Relaxed surfaces of ZnSn7O8 (R3)

Miller indices refer to the conventional cell with roughly a = 7.5 Å, c = 18.1 Å. A slab's termination, or an adsorbate's site, needn't be the most stable one. Unless it was free, the lattice is the bulk crystal's, which may come from another functional.

A (10-14) slab (48 O, 42 Sn and 6 Zn atoms), relaxed in r2SCAN+rVV10 with the first 32 atoms held:
96
Lattice="12.9571 0 0 4.2873 12.2273 0 0 0 24.2706" pbc="T T F"
O 2.092 0.453 10.867
Sn 2.217 5.919 10.897
O 10.714 6.566 10.867
Sn 10.839 12.033 10.897
Sn 10.724 3.014 11.075
Sn 4.316 3.06 11.076
O 6.436 3.165 11.089
Sn 6.389 9.128 11.075
Sn 12.938 9.174 11.076
O 15.058 9.279 11.089
Zn 0.314 0.223 11.617
Zn 8.936 6.336 11.617
O 3.914 5.023 11.778
O 12.536 11.136 11.778
O 12.21 1.819 11.936
O 7.875 7.933 11.936
O 9.15 1.894 11.969
O 4.815 8.008 11.969
Sn 3.16 0.125 12.707
Sn 11.782 6.239 12.707
O 8.633 4.803 12.772
O 4.298 10.917 12.772
Sn 9.679 0.043 12.878
O 4.056 2.027 12.912
Sn 13.772 2.939 12.908
Sn 7.576 3.001 12.882
Sn 5.344 6.156 12.878
O 12.678 8.14 12.912
Sn 3.241 9.115 12.882
Sn 9.437 9.053 12.908
O 1.336 0.948 13.404
O 9.959 7.061 13.404
Sn 10.004 6.828 6.615
Sn 0.778 1.297 6.707
Sn 13.095 9.278 7.044
Sn 10.75 3.196 7.324
Sn 6.371 8.416 7.305
O 4.813 6.834 7.388
O 12.869 3.056 7.537
O 8.473 7.862 7.522
O 13.067 11.287 7.672
Sn 4.358 2.969 7.837
Zn 2.839 6.681 7.883
O 2.52 1.947 8.019
O 10.519 5.212 7.993
O 14.747 8.414 7.992
Zn 11.297 12.149 8.013
O 5.962 1.633 8.12
O 11.193 7.915 8.106
O 0.525 0.176 8.374
O 2.314 5.006 8.833
Sn 6.704 11.972 8.986
O 10.454 2.064 9.095
Sn 7.451 2.828 9.203
Sn 14.1 3.279 9.226
Sn 11.913 6.18 9.239
O 10.517 10.807 9.173
Sn 9.922 0.009 9.288
Sn 5.351 6.111 9.265
O 6.347 7.925 9.35
Sn 9.599 8.884 9.268
Sn 3.248 9.25 9.337
O 7.976 0.814 9.62
O 3.528 7.146 9.759
O 8.384 0.28 14.415
O 4.05 6.384 14.415
Sn 10.726 3.003 14.618
Sn 6.391 9.121 14.604
Sn 8.767 5.9 14.667
Sn 4.428 12.015 14.664
O 8.478 8.964 14.832
O 12.805 2.835 14.852
O 4.686 0.379 15.015
Sn 4.218 2.636 15.004
O 13.311 6.487 15.018
Sn 12.853 8.739 14.98
O 11.053 10.136 15.049
Zn 10.809 12.068 15.04
O 2.438 4.027 15.102
Zn 2.189 5.953 15.058
O 10.552 4.963 15.289
O 6.215 11.075 15.287
O 2.617 1.622 16.008
O 11.241 7.739 15.996
O 9.608 2.258 16.27
O 5.276 8.376 16.257
Sn 9.21 0.154 16.362
Sn 7.573 2.849 16.434
Sn 4.88 6.275 16.362
Sn 3.239 8.971 16.429
Sn 1.218 3.104 16.477
Sn 9.856 9.23 16.454
Sn 7.685 12.008 16.548
Sn 12.02 5.901 16.552
O 7.263 0.872 16.71
O 2.935 6.994 16.711

A (11-20) slab (24 O, 21 Sn and 3 Zn atoms), relaxed in r2SCAN+rVV10 with the first 16 atoms held:
48
Lattice="7.4533 0 0 -0.0827 10.5694 0 0 0 23.7118" pbc="T T F"
Sn 5.602 2.704 10.887
O 0.744 6.163 10.907
O 0.947 0.509 10.99
Sn 1.904 2.438 11.001
Sn 1.831 7.993 11.005
Sn 5.387 8.006 11.096
O 3.816 1.855 11.681
O 5.478 4.608 11.746
O 3.551 7.31 11.981
O 5.577 9.839 12.129
Sn 7.324 5.289 12.62
Sn 3.817 0.065 12.821
Zn 4.314 5.733 12.821
O 6.091 7 12.821
O 0.917 8.625 12.821
Sn 0.008 10.55 12.825
Sn 1.923 2.62 7.34
Sn 5.754 7.704 7.326
Sn 5.588 2.372 7.461
O 4.952 5.925 7.561
Sn 1.904 8.192 7.924
O 0.174 7.049 7.96
O 1.189 10.024 8.101
O 0.07 2.297 8.217
O 2.041 4.546 8.248
O 5.472 0.674 8.73
Zn 0.05 0.501 9.135
O 2.633 1.767 9.138
O 4.827 3.455 9.12
Sn 0.168 5.174 9.052
Sn 3.821 5.294 9.139
Sn 3.627 0.003 9.379
O 4.347 1.005 14.562
Sn 1.855 7.872 14.617
Sn 5.613 7.795 14.721
Sn 2.513 2.883 14.807
O 4.664 5.915 14.754
Sn 5.929 2.385 15.028
O 0.01 7.032 15.395
O 1.761 9.614 15.685
O 4.277 3.344 15.88
O 1.977 4.736 15.874
Zn 0.567 0.381 16.108
Sn 0.011 5.104 16.163
O 2.113 1.598 16.336
Sn 3.606 0.135 16.489
O 6.382 1.079 16.457
Sn 3.909 5.246 16.589

A (3-1-21) slab (40 O, 35 Sn and 5 Zn atoms), relaxed in r2SCAN+rVV10 with the first 36 atoms held:
80
Lattice="7.4533 0 0 -3.6025 16.2909 0 0 0 28.1432" pbc="T T F"
Zn -0.546 8.999 11.422
Sn 3.897 8.52 11.516
O -0.048 4.962 11.64
O 5.13 10.231 11.714
O 2.821 3.493 12.002
O 2.851 11.813 12.087
O 5.743 7.656 12.21
Sn 1.864 5.373 12.436
Sn 3.76 13.687 12.527
Sn 0.033 13.768 12.55
Sn 5.619 5.606 12.608
O 0.217 10.34 12.603
O -1.809 12.835 13.041
O 3.024 8.976 13.384
Sn -1.619 10.814 13.624
Sn 1.937 10.78 13.71
Sn 0.129 2.515 13.947
Zn 3.139 2.994 13.853
O 1.362 4.226 14.145
O 0.035 15.248 14.071
O 2.903 13.779 14.434
O -0.917 5.808 14.519
O 1.975 1.651 14.641
Sn 1.947 15.659 14.867
O 3.902 4.335 15.034
Sn -0.008 7.682 14.958
Sn 3.719 7.763 14.981
Sn -1.751 15.892 15.039
O 1.877 6.83 15.472
O 6.709 2.971 15.815
Sn 2.067 4.809 16.055
Sn 5.622 4.775 16.141
Zn 3.222 13.28 16.285
Sn 0.212 12.801 16.378
O 3.72 9.243 16.502
O 1.445 14.512 16.576
Sn 7.212 0.733 8.426
Sn 0.54 14.757 9.11
O -2.654 15.634 9.426
O 5.583 0.009 9.545
O 4.361 12.11 9.489
O -0.76 9.528 9.633
Zn 3.955 13.987 9.58
O 2.081 13.473 9.733
Sn -0.41 3.882 9.756
Sn 3.238 3.365 9.956
Sn 2.44 11.426 10.006
O 0.325 1.935 10.066
Sn -1.203 11.416 10.072
O 3.206 1.339 10.285
O 5.253 3.032 10.403
O -0.363 15.075 11.046
Sn 1.615 0.343 11.172
Sn 5.09 1.064 11.242
O -1.111 7.847 16.792
Sn -1.886 10.14 16.998
O -0.789 16.19 16.965
Sn 3.601 1.78 17.229
O 3.843 11.881 17.429
Sn 2.211 10.353 17.476
O 3.957 14.845 17.504
Sn -0.135 2.039 17.586
O 5.472 0.991 17.673
O -0.676 13.317 18.227
Sn 4.841 6.985 18.259
Zn -0.01 8.057 18.388
Sn 2.094 15.32 18.434
O 1.743 8.57 18.595
Sn -1.74 15.193 18.581
O 6.615 3.599 18.671
O -1.93 9.006 18.892
O -0.798 6.488 19.258
Sn 0.408 4.883 19.516
O 2.899 10.677 19.52
Sn 3.761 12.534 19.495
Sn -0.062 12.469 20.171
O 0.197 10.33 20.342
O -1.986 11.702 20.287
Sn 1.947 9.196 20.579
Sn -1.759 9.685 20.84

A (10-11) slab (16 O, 14 Sn and 2 Zn atoms), relaxed in r2SCAN+rVV10 with the first 11 atoms held:
32
Lattice="7.4533 0 0 -3.6853 6.4784 0 0 0 26.5123" pbc="T T F"
O 1.362 3.543 11.203
O 3.902 3.31 12.068
O -0.917 4.868 12.142
O -0.744 1.752 12.279
Sn 2.067 3.366 13.192
Sn 7.404 0.029 13.305
Sn -1.831 3.302 13.259
Sn -0.008 6.441 13.254
O 1.877 5.458 13.41
O -0.865 5.81 15.055
O -0.048 0.829 15.27
O 5.269 3.284 7.707
Sn -0.195 3.4 7.73
Sn 4.017 4.818 7.767
O 2.679 3.855 8.974
O -0.17 4.993 9.168
Sn 1.65 5.324 10.14
Sn 0.151 2.011 10.441
Zn 3.152 2.615 10.431
Sn -1.864 5.45 10.386
O 2.013 1.023 10.459
Sn 5.376 1.183 15.929
Sn 1.79 0.797 16.377
Zn -0.681 4.484 16.435
Sn 3.356 4.553 16.424
O 5.649 2.883 16.99
O 2.08 6.106 17.195
O -2.407 5.494 17.294
O 0.031 4.352 18.18
O 3.114 3.858 18.306
Sn -2.029 3.842 18.887
Sn 1.669 5.177 19.088
